Relaxed structures: Pbcn W2C(010) on Pm-3m VRh3(111)

2 cells of W2C(010) on 2 of VRh3(111), with [001] along [10-1]; the film is strained by +2.6% and −1.9% in the plane and −0.1% along its normal. The learned potential PET-MAD placed the film on the substrate, for up to three pairs of terminations. DFT then relaxed up to 6 Å on each side of the interface, with the rest of the substrate held and the rest of the film rigid, and the same atoms of each slab alone.

The strained slab of Pbcn W2C(010) alone (16 C and 32 W atoms), relaxed in r2SCAN+rVV10:
48
Lattice="5.3306 0 0 0 9.2328 0 0 0 24" pbc="T T F"
C 5.314 4.564 6.559
C 5.314 9.181 6.559
W 1.754 0.865 6.806
W 3.542 3.647 6.806
W 1.754 5.482 6.806
W 3.542 8.263 6.806
C 2.648 2.256 8.14
C 2.648 6.873 8.14
W 4.367 1.043 8.252
W 0.93 3.47 8.252
W 4.367 5.659 8.252
W 0.93 8.086 8.252
W 1.735 1.072 9.704
C 5.314 2.257 9.703
W 3.561 3.441 9.703
W 1.735 5.688 9.704
C 5.314 6.873 9.703
W 3.561 8.058 9.703
W 4.408 1.129 11.247
W 0.889 3.384 11.248
W 4.408 5.745 11.247
W 0.889 8.001 11.248
C 2.648 4.564 11.263
C 2.648 9.181 11.263
W 1.741 1.138 12.749
C 5.314 4.564 12.732
W 1.741 5.755 12.749
C 5.314 9.181 12.732
W 3.555 3.376 12.752
W 3.555 7.992 12.752
W 4.412 1.074 14.268
C 2.647 2.255 14.272
W 0.886 3.437 14.271
W 4.412 5.69 14.268
C 2.647 6.871 14.272
W 0.886 8.054 14.271
W 1.736 1.093 15.79
C 5.313 2.254 15.798
W 3.564 3.417 15.786
W 1.736 5.709 15.79
C 5.313 6.87 15.798
W 3.564 8.033 15.786
W 4.383 0.91 17.137
W 0.916 3.6 17.138
W 4.383 5.527 17.137
W 0.916 8.217 17.138
C 2.649 4.562 17.415
C 2.649 9.178 17.415

The interface (16 C, 36 Rh, 12 V and 32 W atoms), relaxed in r2SCAN+rVV10:
96
Lattice="5.3306 0 0 0 9.2328 0 0 0 38.4" pbc="T T F"
Rh 0.001 1.569 7.475
Rh 1.304 3.842 7.473
Rh 4.012 3.835 7.473
Rh 2.666 6.186 7.475
Rh 1.347 8.451 7.473
Rh 3.969 8.459 7.473
V 2.668 1.541 7.632
V 0.003 6.157 7.632
V 5.323 3.082 9.496
V 2.657 7.698 9.496
Rh 1.324 0.768 9.631
Rh 4 0.769 9.631
Rh 2.662 3.086 9.631
Rh 1.335 5.385 9.631
Rh 3.989 5.384 9.631
Rh 5.327 7.703 9.631
Rh 2.666 0.004 11.793
Rh 1.334 2.305 11.794
Rh 3.993 2.308 11.794
Rh 0 4.62 11.793
Rh 1.328 6.925 11.794
Rh 3.999 6.921 11.794
V 0.005 0.003 11.851
V 2.671 4.619 11.851
V 2.662 1.53 13.911
V 5.323 6.149 13.895
Rh 0.004 1.536 13.958
Rh 1.328 3.844 13.965
Rh 3.998 3.847 13.972
Rh 2.666 6.154 13.969
Rh 1.323 8.452 13.964
Rh 3.987 8.479 13.973
Rh 1.351 0.723 16.117
Rh 2.641 3.051 16.113
Rh 1.297 5.372 16.131
V 2.654 7.66 16.148
Rh 5.299 7.691 16.149
Rh 4.024 0.816 16.153
V 5.303 3.085 16.2
Rh 3.977 5.392 16.154
V 2.686 4.553 18.17
V 5.289 0.022 18.3
Rh 1.328 2.263 18.275
Rh 1.334 6.944 18.253
Rh 2.747 9.198 18.252
Rh 3.963 2.343 18.426
Rh 5.329 4.629 18.393
Rh 3.937 6.882 18.37
C 3.891 4.367 20.044
C 3.886 8.929 20.063
W 2.187 5.609 20.443
W 2.154 0.996 20.474
W 0.298 3.091 20.48
W 0.267 7.738 20.47
W 4.765 0.936 21.712
W 3.037 3.154 21.714
W 4.765 5.553 21.701
W 3.037 7.775 21.72
C 1.237 4.361 21.78
C 1.231 8.96 21.791
C 3.901 2.043 23.287
C 3.904 6.654 23.288
W 2.136 0.829 23.36
W 0.334 3.256 23.355
W 2.144 5.44 23.361
W 0.333 7.874 23.366
W 4.793 0.848 24.783
C 1.234 2.044 24.799
W 3.007 3.241 24.78
W 4.791 5.462 24.781
C 1.235 6.656 24.797
W 3.012 7.855 24.782
C 3.9 4.349 26.347
C 3.9 8.966 26.347
W 2.135 0.925 26.358
W 0.336 3.16 26.353
W 2.135 5.541 26.358
W 0.336 7.776 26.353
W 4.781 0.926 27.82
W 3.02 3.155 27.82
C 1.236 4.348 27.833
W 4.781 5.542 27.82
W 3.02 7.772 27.82
C 1.236 8.965 27.833
W 2.161 0.789 29.425
C 3.903 2.042 29.404
W 0.317 3.29 29.422
W 2.161 5.406 29.425
C 3.903 6.659 29.404
W 0.317 7.906 29.422
W 4.968 0.826 30.642
W 2.841 3.254 30.646
W 4.968 5.442 30.642
W 2.841 7.87 30.646
C 1.236 2.042 30.971
C 1.236 6.659 30.971

The strained slab of Pbcn W2C(010) alone (16 C and 32 W atoms), relaxed in r2SCAN+rVV10:
48
Lattice="5.3306 0 0 0 9.2328 0 0 0 24" pbc="T T F"
C 3.868 4.332 6.614
C 3.867 8.948 6.614
W 2.262 0.945 6.933
W 0.142 3.101 6.933
W 2.262 5.562 6.933
W 0.142 7.718 6.933
W 4.776 0.954 8.14
W 2.959 3.092 8.14
C 1.202 4.331 8.132
W 4.776 5.571 8.14
W 2.959 7.708 8.14
C 1.202 8.948 8.132
C 3.867 2.023 9.714
C 3.867 6.64 9.715
W 2.064 0.801 9.757
W 0.34 3.246 9.757
W 2.064 5.417 9.757
W 0.34 7.862 9.757
W 4.752 0.839 11.22
C 1.202 2.023 11.218
W 2.983 3.208 11.22
W 4.752 5.455 11.22
C 1.202 6.639 11.218
W 2.983 7.825 11.22
W 2.102 0.907 12.779
W 0.303 3.142 12.775
C 3.866 4.331 12.769
W 2.102 5.523 12.779
W 0.303 7.759 12.775
C 3.866 8.948 12.769
W 4.748 0.908 14.242
W 2.987 3.137 14.241
W 4.748 5.524 14.242
W 2.987 7.754 14.241
C 1.203 4.33 14.254
C 1.203 8.947 14.254
W 2.127 0.771 15.847
C 3.869 2.024 15.826
W 0.284 3.272 15.844
W 2.127 5.388 15.847
C 3.869 6.641 15.826
W 0.284 7.888 15.844
W 4.935 0.808 17.064
W 2.807 3.236 17.067
W 4.935 5.424 17.064
W 2.807 7.853 17.067
C 1.202 2.025 17.393
C 1.202 6.641 17.393
